Relaxed structures from a DFT study of Tl on Si's site at the single Shockley stacking fault (4,2) on (0001) in SiC (P63mc)

They can include metastable forms and reference structures, such as a clean host or a free molecule. Learned potentials proposed many of the starting structures, and made any amorphous part.

A guest at one site (C144Si143Tl, charge -1), relaxed in r2SCAN:
288
Lattice="9.2357 -5.3322 0 0 10.6644 0 -1.5393 -0.8887 30.214" pbc="T T T"
Si 4.618 -2.666 0.001
Si 7.696 -2.666 0.001
Si 0 0 0.001
Si 3.078 0 0.001
Si 6.157 0 0.001
Si 1.539 2.666 0.001
Si 4.617 2.666 0.001
Si 7.696 2.666 0.001
Si 0 5.332 0.001
Si 3.078 5.332 0.001
Si 6.157 5.332 0.001
Si 1.539 7.998 0.001
C 4.618 -2.667 1.892
C 7.696 -2.666 1.892
C 0 0 1.893
C 3.078 0 1.892
C 6.157 0 1.892
C 1.539 2.666 1.892
C 4.617 2.666 1.892
C 7.696 2.666 1.892
C 0 5.332 1.892
C 3.078 5.332 1.892
C 6.157 5.332 1.892
C 1.539 7.998 1.892
Si 6.157 -3.555 2.518
Si 1.539 -0.889 2.518
Si 4.618 -0.889 2.518
Si 7.696 -0.889 2.518
Si 0 1.777 2.518
Si 3.078 1.777 2.518
Si 6.157 1.777 2.518
Si 1.539 4.443 2.518
Si 4.617 4.443 2.518
Si 7.696 4.443 2.518
Si 0 7.11 2.518
Si 3.078 7.109 2.518
C 6.157 -3.555 4.402
C 1.539 -0.889 4.402
C 4.618 -0.889 4.401
C 7.696 -0.889 4.401
C 0 1.777 4.402
C 3.078 1.777 4.402
C 6.156 1.777 4.401
C 1.539 4.444 4.401
C 4.617 4.443 4.401
C 7.696 4.443 4.402
C 0 7.11 4.402
C 3.079 7.109 4.401
Si 7.696 -4.444 5.032
Si 3.079 -1.778 5.031
Si 6.158 -1.777 5.03
Si 1.539 0.888 5.032
Si 4.618 0.888 5.03
Si 7.695 0.889 5.03
Si 0 3.555 5.031
Si 3.078 3.555 5.03
Si 6.156 3.554 5.031
Si 1.54 6.221 5.03
Si 4.618 6.22 5.03
Si 0 8.887 5.032
C 7.697 -4.444 6.913
C 3.08 -1.778 6.913
C 6.159 -1.777 6.911
C 1.539 0.888 6.913
C 4.618 0.887 6.911
C 7.695 0.89 6.911
C 0 3.556 6.913
C 3.077 3.555 6.911
C 6.156 3.554 6.913
C 1.541 6.222 6.911
C 4.618 6.219 6.911
C 0 8.887 6.913
Si 4.622 -2.669 7.545
Si 7.697 -2.666 7.549
Si 3.078 0 7.549
Si 1.539 2.666 7.549
Si 4.613 2.663 7.545
Si 7.696 2.666 7.549
Si 0 5.337 7.545
Si 6.157 5.332 7.549
Si 1.539 7.998 7.549
Si 0 0 7.552
Si 6.157 0 7.55
Si 3.079 5.332 7.55
C 4.628 -2.672 9.427
C 7.699 -2.666 9.434
C 0 0 9.438
C 3.078 -0.003 9.434
C 6.157 0 9.439
C 1.537 2.666 9.434
C 4.608 2.66 9.427
C 7.695 2.668 9.434
C 0 5.344 9.427
C 3.079 5.332 9.439
C 6.158 5.33 9.434
C 1.541 8 9.434
Si 7.697 -4.444 10.072
Si 3.092 -1.785 10.053
Si 6.162 -1.78 10.069
Si 1.539 0.888 10.072
Si 4.614 0.886 10.069
Si 7.696 0.894 10.069
Si 6.144 3.547 10.053
Si 0 3.57 10.053
Si 3.074 3.553 10.069
Si 1.54 6.226 10.069
Si 4.622 6.218 10.069
Si 0 8.888 10.072
C 3.106 -1.793 11.915
C 6.13 3.539 11.915
C 0 3.586 11.916
C 7.699 -4.445 11.954
C 6.166 -1.78 11.952
C 1.537 0.887 11.954
C 4.612 0.882 11.952
C 7.694 0.897 11.952
C 3.07 3.552 11.952
C 1.542 6.23 11.952
C 4.624 6.214 11.952
C 0 8.89 11.954
Si 6.164 -3.559 12.589
Si 1.576 -0.91 12.562
Si 4.626 -0.897 12.584
Si 7.7 -0.878 12.584
Si 0 1.819 12.563
Si 3.072 1.773 12.589
Si 6.146 1.774 12.584
Si 4.61 4.435 12.584
Si 7.66 4.422 12.562
Si 1.536 4.455 12.584
Si 0 7.118 12.589
Si 3.09 7.107 12.584
C 1.764 -1.018 14.38
C 0 2.037 14.38
C 7.472 4.314 14.38
C 6.167 -3.561 14.475
C 4.659 -0.901 14.473
C 7.687 -0.848 14.474
C 6.126 1.749 14.474
C 3.069 1.771 14.475
C 4.578 4.431 14.474
C 1.549 4.485 14.473
C 0 7.121 14.475
C 3.11 7.081 14.473
Si 4.631 -2.673 15.099
Si 7.694 -2.622 15.089
Tl 0 0 15.105
Si 3.118 -0.021 15.089
Si 6.157 0 15.099
Si 7.659 2.642 15.089
Si 1.541 2.711 15.089
Si 4.605 2.659 15.099
Si 0 5.347 15.099
Si 3.079 5.332 15.099
Si 6.118 5.312 15.089
Si 1.577 7.974 15.089
C 4.619 -2.667 16.996
C 7.698 -2.667 16.995
C 3.077 -0.001 16.995
C 6.157 0 16.996
C 1.538 2.665 16.995
C 4.616 2.665 16.996
C 7.696 2.668 16.995
C 0 5.334 16.996
C 3.079 5.332 16.996
C 6.158 5.331 16.995
C 1.54 8 16.995
C 0 0 17.28
Si 3.077 -1.777 17.624
Si 6.16 -1.778 17.622
Si 4.616 0.886 17.622
Si 7.695 0.891 17.622
Si 0 3.553 17.624
Si 3.076 3.554 17.622
Si 6.159 3.556 17.624
Si 1.54 6.224 17.622
Si 4.62 6.218 17.622
Si 7.688 -4.439 17.671
Si 1.548 0.893 17.671
Si 0 8.877 17.671
C 3.076 -1.776 19.529
C 6.155 -1.775 19.525
C 4.621 0.889 19.525
C 7.696 0.885 19.525
C 0 3.552 19.529
C 3.081 3.557 19.525
C 6.16 3.556 19.529
C 1.54 6.218 19.525
C 4.615 6.222 19.525
C 7.672 -4.43 19.566
C 1.563 0.902 19.566
C 0 8.859 19.566
Si 4.616 -2.665 20.143
Si 0 0 20.139
Si 6.157 0 20.143
Si 4.619 2.667 20.143
Si 0 5.33 20.143
Si 3.079 5.332 20.143
Si 7.691 -2.661 20.158
Si 3.086 0.002 20.158
Si 1.545 2.671 20.158
Si 7.695 2.659 20.158
Si 6.15 5.334 20.158
Si 1.541 7.991 20.158
C 4.619 -2.667 22.039
C 7.696 -2.66 22.049
C 0 0 22.041
C 3.084 -0.003 22.049
C 6.157 0 22.039
C 1.539 2.672 22.049
C 4.616 2.665 22.039
C 7.691 2.663 22.049
C 0 5.334 22.039
C 3.078 5.332 22.039
C 6.152 5.329 22.049
C 1.544 7.995 22.049
Si 6.157 -3.555 22.668
Si 1.539 -0.889 22.667
Si 4.62 -0.891 22.669
Si 7.697 -0.886 22.669
Si 0 1.778 22.667
Si 3.078 1.777 22.668
Si 6.154 1.776 22.669
Si 1.539 4.447 22.669
Si 4.615 4.441 22.669
Si 7.696 4.443 22.667
Si 0 7.11 22.668
Si 3.082 7.108 22.669
C 6.157 -3.555 24.565
C 1.539 -0.889 24.565
C 4.619 -0.89 24.566
C 7.696 -0.887 24.566
C 0 1.777 24.565
C 3.078 1.777 24.565
C 6.155 1.776 24.566
C 1.539 4.446 24.566
C 4.616 4.442 24.566
C 7.696 4.443 24.565
C 0 7.11 24.565
C 3.08 7.109 24.566
Si 4.619 -2.667 25.186
Si 7.696 -2.666 25.184
Si 0 0 25.184
Si 3.079 -0.001 25.184
Si 6.157 0 25.186
Si 1.539 2.667 25.184
Si 4.616 2.665 25.186
Si 7.695 2.666 25.184
Si 0 5.333 25.186
Si 3.078 5.332 25.186
Si 6.156 5.331 25.184
Si 1.54 7.998 25.184
C 4.618 -2.667 27.075
C 7.696 -2.666 27.074
C 0 0 27.074
C 3.078 0 27.074
C 6.157 0 27.075
C 1.539 2.666 27.074
C 4.617 2.666 27.075
C 7.696 2.666 27.074
C 0 5.332 27.075
C 3.078 5.332 27.075
C 6.157 5.332 27.074
C 1.539 7.998 27.074
Si 7.696 -4.444 27.697
Si 3.078 -1.778 27.697
Si 6.157 -1.778 27.698
Si 1.539 0.888 27.697
Si 4.617 0.888 27.698
Si 7.696 0.889 27.698
Si 0 3.555 27.697
Si 3.078 3.555 27.698
Si 6.157 3.555 27.698
Si 1.539 6.221 27.698
Si 4.618 6.22 27.698
Si 0 8.887 27.697
C 7.696 -4.444 29.585
C 3.078 -1.778 29.585
C 6.157 -1.778 29.585
C 1.539 0.888 29.584
C 4.617 0.888 29.585
C 7.696 0.889 29.585
C 0 3.555 29.585
C 3.078 3.554 29.585
C 6.157 3.555 29.585
C 1.539 6.221 29.585
C 4.618 6.221 29.585
C 0 8.887 29.585

A guest at one site (C144Si143Tl, charge -1), relaxed in r2SCAN:
288
Lattice="9.2357 -5.3322 0 0 10.6644 0 -1.5393 -0.8887 30.214" pbc="T T T"
Si 4.618 -2.667 0.004
Si 7.697 -2.667 0.004
Si 0.001 -0.001 0.003
Si 3.079 -0.001 0.003
Si 6.158 -0.001 0.003
Si 1.54 2.665 0.003
Si 4.618 2.665 0.003
Si 7.697 2.666 0.004
Si 0 5.332 0.004
Si 3.079 5.331 0.003
Si 6.158 5.332 0.004
Si 1.54 7.998 0.004
C 4.618 -2.667 1.897
C 7.697 -2.667 1.897
C 0.001 -0.001 1.896
C 3.079 -0.001 1.896
C 6.158 -0.001 1.896
C 1.54 2.665 1.896
C 4.618 2.665 1.896
C 7.697 2.666 1.897
C 0.001 5.332 1.897
C 3.079 5.332 1.896
C 6.158 5.332 1.897
C 1.54 7.998 1.897
Si 6.158 -3.555 2.52
Si 1.54 -0.889 2.52
Si 4.618 -0.889 2.52
Si 7.697 -0.889 2.52
Si 0.001 1.777 2.52
Si 3.079 1.777 2.52
Si 6.158 1.777 2.52
Si 1.54 4.443 2.52
Si 4.618 4.443 2.52
Si 7.697 4.443 2.52
Si 0.001 7.109 2.52
Si 3.079 7.109 2.52
C 6.158 -3.555 4.406
C 1.54 -0.889 4.405
C 4.619 -0.889 4.405
C 7.697 -0.889 4.406
C 0.001 1.777 4.405
C 3.079 1.777 4.405
C 6.158 1.777 4.406
C 1.54 4.443 4.405
C 4.618 4.443 4.405
C 7.697 4.443 4.405
C 0.001 7.109 4.406
C 3.079 7.109 4.406
Si 7.697 -4.444 5.033
Si 3.079 -1.778 5.033
Si 6.158 -1.778 5.033
Si 1.54 0.888 5.033
Si 4.618 0.888 5.033
Si 7.697 0.888 5.033
Si 0.001 3.554 5.033
Si 3.079 3.554 5.033
Si 6.158 3.554 5.033
Si 1.54 6.22 5.033
Si 4.618 6.22 5.033
Si 0 8.887 5.033
C 7.697 -4.445 6.916
C 3.08 -1.778 6.916
C 6.158 -1.778 6.916
C 1.54 0.888 6.916
C 4.618 0.887 6.916
C 7.697 0.888 6.916
C 0.001 3.555 6.916
C 3.079 3.555 6.916
C 6.157 3.554 6.916
C 1.54 6.22 6.916
C 4.618 6.22 6.916
C 0 8.887 6.916
Si 7.698 -2.667 7.549
Si 4.617 2.665 7.549
Si 1.54 7.999 7.549
Si 4.618 -2.667 7.551
Si 0.001 -0.001 7.551
Si 3.079 -0.001 7.551
Si 6.158 -0.001 7.551
Si 1.54 2.665 7.551
Si 7.697 2.665 7.551
Si 0 5.332 7.551
Si 3.079 5.332 7.551
Si 6.157 5.332 7.551
C 4.619 -2.667 9.439
C 7.699 -2.668 9.434
C 0.001 -0.001 9.438
C 3.079 -0.001 9.438
C 6.158 -0.001 9.439
C 1.54 2.665 9.438
C 4.616 2.664 9.434
C 7.696 2.665 9.439
C 0.001 5.332 9.439
C 3.079 5.332 9.439
C 6.157 5.331 9.439
C 1.54 8.001 9.434
Si 7.698 -4.444 10.068
Si 3.079 -1.778 10.068
Si 6.162 -1.781 10.065
Si 1.54 0.888 10.07
Si 4.618 0.888 10.068
Si 7.697 0.888 10.071
Si 0.001 3.554 10.068
Si 3.079 3.554 10.068
Si 6.153 3.551 10.065
Si 1.54 6.226 10.065
Si 4.618 6.22 10.071
Si 0.001 8.887 10.068
C 7.698 -4.446 11.947
C 3.081 -1.776 11.947
C 6.168 -1.784 11.94
C 4.618 0.886 11.947
C 6.147 3.548 11.94
C 0.003 3.554 11.947
C 3.077 3.554 11.947
C 1.54 6.232 11.94
C -0.001 8.888 11.947
C 1.54 0.888 11.951
C 7.697 0.888 11.953
C 4.618 6.22 11.953
Si 6.162 -3.558 12.584
Si 1.54 -0.889 12.587
Si 4.631 -0.897 12.568
Si 7.702 -0.892 12.584
Si 0.001 1.776 12.587
Si 3.078 1.776 12.587
Si 6.153 1.774 12.584
Si 4.614 4.44 12.584
Si 7.684 4.435 12.568
Si 1.54 4.458 12.568
Si 0 7.114 12.584
Si 3.079 7.114 12.584
C 4.646 -0.905 14.431
C 7.67 4.427 14.431
C 1.54 4.474 14.431
C 6.165 -3.562 14.468
C 1.54 -0.887 14.468
C 7.706 -0.892 14.468
C 0.003 1.775 14.468
C 3.077 1.775 14.468
C 6.151 1.77 14.468
C 4.609 4.44 14.468
C -0.002 7.118 14.468
C 3.082 7.118 14.468
Si 4.63 -2.67 15.098
Si 7.705 -2.671 15.104
Si -0.035 -0.021 15.077
Si 3.114 -0.021 15.077
Si 6.166 -0.009 15.098
Si 1.54 2.706 15.077
Si 4.611 2.661 15.104
Si 7.685 2.662 15.098
Si 0.004 5.343 15.098
Si 3.076 5.343 15.098
Si 6.149 5.323 15.098
Si 1.54 8.007 15.104
C -0.224 -0.131 16.893
C 3.304 -0.131 16.893
C 1.54 2.925 16.893
C 4.651 -2.696 16.987
C 7.709 -2.674 16.991
C 6.2 -0.014 16.987
C 7.664 2.636 16.987
C 4.606 2.658 16.991
C 6.116 5.318 16.987
C -0.008 5.374 16.987
C 3.088 5.375 16.987
C 1.54 8.012 16.991
Si 7.658 -4.47 17.608
Si 3.121 -1.799 17.608
Si 6.172 -1.786 17.616
Tl 1.54 0.888 17.625
Si 4.657 0.863 17.608
Si 7.697 0.888 17.618
Si 6.143 3.546 17.616
Si 0.003 3.601 17.608
Si 3.077 3.601 17.608
Si 1.54 6.237 17.616
Si 4.618 6.22 17.618
Si -0.041 8.865 17.608
C 7.698 -4.451 19.518
C 3.084 -1.774 19.518
C 6.161 -1.78 19.519
C 4.617 0.882 19.518
C 7.697 0.888 19.522
C 0.007 3.556 19.518
C 3.073 3.556 19.518
C 6.154 3.552 19.519
C 1.54 6.224 19.519
C 4.618 6.22 19.522
C -0.004 8.891 19.518
C 1.54 0.888 19.798
Si 4.62 -2.665 20.14
Si 7.704 -2.671 20.133
Si 6.157 -0.003 20.14
Si 4.612 2.661 20.133
Si 7.696 2.667 20.14
Si 0.003 5.332 20.14
Si 3.077 5.332 20.14
Si 6.158 5.329 20.14
Si 1.54 8.005 20.133
Si -0.007 -0.005 20.194
Si 3.087 -0.005 20.194
Si 1.54 2.674 20.194
C 4.623 -2.667 22.038
C 7.7 -2.669 22.034
C 6.16 -0.004 22.038
C 4.615 2.664 22.035
C 7.693 2.665 22.038
C 0.002 5.336 22.038
C 3.077 5.336 22.038
C 6.155 5.328 22.038
C 1.54 8.001 22.035
C -0.021 -0.013 22.082
C 3.101 -0.013 22.082
C 1.54 2.691 22.082
Si 6.16 -3.558 22.662
Si 1.54 -0.89 22.676
Si 4.63 -0.896 22.683
Si 7.701 -0.89 22.662
Si 0 1.777 22.676
Si 3.08 1.777 22.676
Si 6.155 1.774 22.662
Si 4.615 4.442 22.662
Si 7.686 4.436 22.683
Si 1.54 4.456 22.683
Si -0.001 7.112 22.662
Si 3.081 7.112 22.662
C 6.159 -3.558 24.564
C 1.54 -0.891 24.574
C 4.627 -0.894 24.578
C 7.7 -0.89 24.564
C 0 1.777 24.574
C 3.08 1.777 24.574
C 6.156 1.775 24.564
C 4.616 4.443 24.564
C 7.689 4.438 24.578
C 1.54 4.452 24.578
C -0.001 7.111 24.564
C 3.08 7.111 24.564
Si 4.621 -2.669 25.187
Si 7.697 -2.667 25.185
Si -0.002 -0.002 25.187
Si 3.082 -0.002 25.187
Si 6.161 -0.002 25.187
Si 1.54 2.669 25.187
Si 4.619 2.665 25.185
Si 7.694 2.663 25.187
Si 0 5.335 25.187
Si 3.08 5.335 25.187
Si 6.154 5.33 25.187
Si 1.54 7.997 25.185
C 4.619 -2.669 27.079
C 7.696 -2.666 27.077
C 0 -0.001 27.079
C 3.08 -0.001 27.079
C 6.16 0 27.079
C 1.54 2.666 27.079
C 4.619 2.666 27.077
C 7.697 2.664 27.079
C -0.001 5.333 27.079
C 3.081 5.333 27.079
C 6.156 5.332 27.079
C 1.54 7.997 27.077
Si 7.696 -4.444 27.699
Si 3.079 -1.779 27.699
Si 6.158 -1.778 27.7
Si 1.54 0.888 27.699
Si 4.619 0.888 27.699
Si 7.697 0.888 27.702
Si 0 3.555 27.699
Si 3.08 3.555 27.699
Si 6.158 3.554 27.7
Si 1.54 6.22 27.7
Si 4.618 6.22 27.702
Si 0 8.886 27.699
C 7.697 -4.444 29.589
C 3.079 -1.778 29.589
C 6.158 -1.778 29.589
C 1.54 0.888 29.589
C 4.619 0.888 29.589
C 7.697 0.888 29.591
C 0 3.554 29.589
C 3.079 3.554 29.589
C 6.158 3.554 29.589
C 1.54 6.22 29.589
C 4.618 6.22 29.591
C 0.001 8.886 29.589

A guest at one site (C144Si143Tl, charge -1), relaxed in r2SCAN:
288
Lattice="9.2357 -5.3322 0 0 10.6644 0 -1.5393 -0.8887 30.214" pbc="T T T"
Si 4.617 -2.666 -0.001
Si 7.697 -2.666 -0.001
Si 0 0 -0.001
Si 3.078 0 0
Si 6.157 0 -0.001
Si 1.539 2.666 0
Si 4.618 2.666 0
Si 7.696 2.666 -0.001
Si 0 5.332 -0.001
Si 3.078 5.332 -0.001
Si 6.157 5.332 -0.001
Si 1.539 7.998 -0.001
C 4.617 -2.666 1.887
C 7.697 -2.666 1.887
C 0 0 1.889
C 3.078 0 1.889
C 6.157 0 1.889
C 1.539 2.666 1.889
C 4.617 2.666 1.889
C 7.696 2.666 1.887
C 0 5.331 1.887
C 3.078 5.332 1.889
C 6.157 5.331 1.887
C 1.539 7.999 1.887
Si 6.157 -3.555 2.512
Si 1.539 -0.889 2.517
Si 4.618 -0.889 2.517
Si 7.697 -0.889 2.515
Si 0 1.777 2.517
Si 3.078 1.777 2.518
Si 6.157 1.777 2.517
Si 1.539 4.443 2.517
Si 4.618 4.443 2.517
Si 7.696 4.443 2.515
Si 0 7.109 2.512
Si 3.078 7.11 2.515
C 6.157 -3.555 4.39
C 1.539 -0.889 4.399
C 4.618 -0.889 4.398
C 7.697 -0.89 4.397
C 0 1.777 4.399
C 3.078 1.777 4.4
C 6.157 1.777 4.399
C 1.539 4.444 4.398
C 4.618 4.444 4.398
C 7.695 4.443 4.397
C 0 7.109 4.39
C 3.078 7.111 4.397
Si 7.693 -4.443 5.026
Si 3.078 -1.777 5.031
Si 6.158 -1.78 5.025
Si 1.539 0.888 5.032
Si 4.618 0.888 5.032
Si 7.699 0.889 5.025
Si 0 3.554 5.031
Si 3.078 3.555 5.032
Si 6.156 3.554 5.031
Si 1.537 6.223 5.025
Si 4.62 6.223 5.025
Si -0.001 8.884 5.025
C 7.69 -4.444 6.902
C 3.078 -1.777 6.911
C 6.16 -1.783 6.902
C 1.536 0.887 6.912
C 4.621 0.887 6.912
C 7.703 0.889 6.902
C 0.001 3.554 6.911
C 3.078 3.558 6.912
C 6.156 3.554 6.911
C 1.536 6.226 6.902
C 4.621 6.226 6.902
C -0.003 8.881 6.902
Si 4.62 -2.663 7.548
Si 7.698 -2.67 7.548
Si -0.013 -0.008 7.534
Si 6.17 -0.008 7.534
Si 7.694 2.663 7.548
Si 0.004 5.332 7.548
Si 3.078 5.347 7.534
Si 6.153 5.332 7.548
Si 1.537 8.001 7.548
Si 3.078 0 7.554
Si 1.539 2.666 7.554
Si 4.617 2.666 7.554
C 4.622 -2.657 9.437
C 7.702 -2.674 9.437
C -0.029 -0.017 9.402
C 3.078 0.002 9.44
C 6.186 -0.017 9.402
C 1.542 2.664 9.44
C 4.615 2.664 9.44
C 7.69 2.658 9.437
C 0.01 5.331 9.437
C 6.147 5.331 9.437
C 3.078 5.365 9.401
C 1.535 8.007 9.437
Si 1.503 0.867 10.047
Si 4.654 0.867 10.047
Si 3.078 3.596 10.047
Si 7.688 -4.452 10.068
Si 3.078 -1.77 10.072
Si 6.169 -1.781 10.068
Si 7.705 0.88 10.068
Si 0.007 3.551 10.072
Si 6.15 3.551 10.071
Si 1.542 6.232 10.068
Si 4.615 6.232 10.068
Si -0.012 8.883 10.068
C 1.316 0.759 11.864
C 4.841 0.759 11.864
C 3.078 3.813 11.864
C 7.656 -4.456 11.957
C 3.078 -1.766 11.958
C 6.188 -1.806 11.957
C 7.737 0.876 11.957
C 0.01 3.549 11.958
C 6.147 3.549 11.958
C 1.53 6.262 11.957
C 4.627 6.262 11.957
C -0.031 8.858 11.957
Si 6.157 -3.555 12.584
Si 1.502 -0.913 12.573
Si 4.655 -0.913 12.573
Si 7.709 -0.896 12.583
Si -0.039 1.757 12.573
Tl 3.079 1.777 12.595
Si 6.196 1.757 12.573
Si 7.684 4.436 12.583
Si 1.537 4.487 12.573
Si 4.62 4.487 12.573
Si 0 7.109 12.584
Si 3.079 7.124 12.583
C 6.157 -3.555 14.483
C 1.54 -0.888 14.48
C 4.617 -0.888 14.48
C 7.698 -0.89 14.48
C 0.001 1.777 14.48
C 6.156 1.777 14.48
C 1.54 4.442 14.48
C 4.617 4.442 14.48
C 7.695 4.442 14.48
C 0 7.109 14.483
C 3.078 7.111 14.48
C 3.078 1.777 14.767
Si 4.617 -2.664 15.103
Si 7.699 -2.667 15.103
Si 0.002 0.001 15.101
Si 6.155 0.001 15.101
Si 7.694 2.665 15.103
Si 0.002 5.33 15.103
Si 3.078 5.33 15.101
Si 6.155 5.33 15.103
Si 1.54 8 15.103
Si 3.078 -0.009 15.152
Si 1.532 2.67 15.152
Si 4.625 2.67 15.152
C 4.617 -2.67 17.002
C 7.694 -2.664 17.002
C 0.001 0 17
C 3.078 -0.027 17.043
C 6.156 0 17
C 1.516 2.679 17.043
C 4.641 2.679 17.043
C 7.699 2.668 17.002
C -0.004 5.332 17.002
C 3.078 5.331 17
C 6.16 5.332 17.002
C 1.54 7.995 17.002
Si 7.698 -4.441 17.625
Si 3.078 -1.79 17.646
Si 6.154 -1.778 17.625
Si 1.539 0.888 17.637
Si 4.618 0.888 17.637
Si 7.695 0.891 17.625
Si -0.011 3.561 17.646
Si 3.078 3.555 17.637
Si 6.168 3.561 17.646
Si 1.538 6.218 17.625
Si 4.619 6.218 17.625
Si 0.003 8.887 17.625
C 7.697 -4.442 19.527
C 3.078 -1.787 19.541
C 6.155 -1.778 19.527
C 1.538 0.888 19.535
C 4.619 0.888 19.535
C 7.695 0.891 19.527
C -0.008 3.559 19.541
C 3.078 3.556 19.535
C 6.165 3.559 19.541
C 1.538 6.219 19.527
C 4.619 6.219 19.527
C 0.002 8.887 19.527
Si 0 0 20.148
Si 3.078 -0.003 20.149
Si 6.157 0 20.148
Si 1.537 2.667 20.149
Si 4.62 2.667 20.149
Si 3.079 5.332 20.147
Si 4.619 -2.67 20.15
Si 7.693 -2.665 20.15
Si 7.7 2.667 20.15
Si -0.003 5.334 20.15
Si 6.16 5.334 20.15
Si 1.539 7.994 20.15
C 4.619 -2.668 22.041
C 7.695 -2.667 22.041
C -0.001 -0.001 22.039
C 3.078 -0.001 22.04
C 6.158 -0.001 22.039
C 1.538 2.666 22.04
C 4.618 2.666 22.04
C 7.698 2.665 22.041
C 0 5.334 22.041
C 3.078 5.333 22.039
C 6.157 5.334 22.041
C 1.538 7.997 22.041
Si 6.157 -3.555 22.669
Si 1.539 -0.889 22.666
Si 4.618 -0.889 22.666
Si 7.697 -0.889 22.667
Si -0.001 1.777 22.666
Si 3.079 1.777 22.665
Si 6.158 1.777 22.666
Si 1.539 4.444 22.666
Si 4.618 4.444 22.666
Si 7.696 4.443 22.667
Si 0 7.109 22.669
Si 3.079 7.11 22.667
C 6.157 -3.555 24.563
C 1.539 -0.889 24.561
C 4.618 -0.889 24.561
C 7.697 -0.889 24.561
C 0 1.777 24.561
C 3.078 1.777 24.561
C 6.157 1.777 24.561
C 1.539 4.443 24.561
C 4.618 4.443 24.561
C 7.696 4.443 24.561
C 0 7.109 24.563
C 3.078 7.11 24.561
Si 4.618 -2.666 25.183
Si 7.696 -2.666 25.183
Si 0 0 25.183
Si 3.078 0 25.182
Si 6.157 0 25.183
Si 1.539 2.666 25.182
Si 4.618 2.666 25.182
Si 7.696 2.666 25.183
Si 0 5.332 25.183
Si 3.078 5.332 25.183
Si 6.157 5.332 25.183
Si 1.539 7.998 25.183
C 4.618 -2.666 27.07
C 7.696 -2.666 27.07
C 0 0 27.07
C 3.078 0 27.07
C 6.157 0 27.07
C 1.539 2.666 27.07
C 4.618 2.666 27.07
C 7.696 2.666 27.07
C 0 5.332 27.07
C 3.078 5.332 27.07
C 6.157 5.332 27.07
C 1.539 7.998 27.07
Si 7.696 -4.444 27.696
Si 3.078 -1.777 27.696
Si 6.157 -1.778 27.696
Si 1.539 0.888 27.696
Si 4.618 0.888 27.695
Si 7.696 0.888 27.696
Si 0 3.554 27.696
Si 3.078 3.554 27.695
Si 6.157 3.555 27.696
Si 1.539 6.221 27.696
Si 4.618 6.221 27.696
Si 0 8.887 27.696
C 7.697 -4.444 29.581
C 3.078 -1.777 29.581
C 6.157 -1.778 29.58
C 1.539 0.888 29.581
C 4.617 0.888 29.58
C 7.696 0.888 29.581
C 0 3.554 29.581
C 3.078 3.554 29.58
C 6.157 3.555 29.58
C 1.539 6.221 29.58
C 4.618 6.221 29.581
C 0 8.887 29.581
